Relaxed surfaces of Ti7N8 (Cmmm)

Miller indices refer to the conventional cell with roughly a = 11.9 Å, b = 11.9 Å, c = 4.2 Å. A slab's termination, or an adsorbate's site, needn't be the most stable one. Unless it was free, the lattice is the bulk crystal's, which may come from another functional.

A (110) slab (32 N and 28 Ti atoms), relaxed in r2SCAN:
60
Lattice="4.1635 0 0 0 8.4605 0 0 0 29.6699" pbc="T T F"
N 0 1.058 7.234
N 0 5.247 7.405
N 2.082 7.385 7.41
N 2.082 3.151 7.483
Ti 0 7.459 7.5
Ti 2.082 1.038 7.613
Ti 0 3.072 7.615
Ti 2.082 5.274 7.589
N 0 7.313 9.341
N 2.082 1.038 9.544
N 0 3.244 9.54
N 2.082 5.31 9.536
Ti 2.082 3.03 9.616
Ti 0 5.368 9.645
Ti 2.082 7.498 9.641
Ti 2.082 0.966 11.57
Ti 0 3.095 11.622
Ti 2.082 5.428 11.631
N 2.082 7.431 11.636
N 2.082 3.165 11.68
N 0 5.215 11.672
N 0 1.18 11.782
Ti 2.082 7.429 13.619
Ti 0 0.99 13.699
Ti 2.082 3.176 13.736
Ti 0 5.381 13.702
N 2.082 1.062 13.76
N 0 3.195 13.793
N 2.082 5.318 13.766
N 0 7.416 13.858
N 0 1.084 15.811
N 2.082 3.182 15.904
N 0 5.305 15.877
Ti 2.082 5.323 15.933
N 2.082 7.437 15.91
Ti 0 3.118 15.968
Ti 0 7.509 15.971
Ti 2.082 1.071 16.051
N 0 7.32 17.888
N 2.082 1.068 18.034
Ti 2.082 3.072 18.039
N 0 3.285 17.998
N 2.082 5.334 17.99
Ti 0 5.404 18.048
Ti 2.082 7.534 18.1
Ti 2.082 1.002 20.029
Ti 0 3.131 20.025
N 2.082 3.189 20.133
N 0 5.255 20.13
Ti 2.082 5.47 20.054
N 2.082 7.461 20.126
N 0 1.186 20.329
Ti 2.082 3.225 22.081
Ti 0 5.428 22.055
Ti 2.082 7.461 22.057
Ti 0 1.041 22.169
N 2.082 5.348 22.187
N 2.082 1.114 22.26
N 0 3.253 22.265
N 0 7.442 22.436
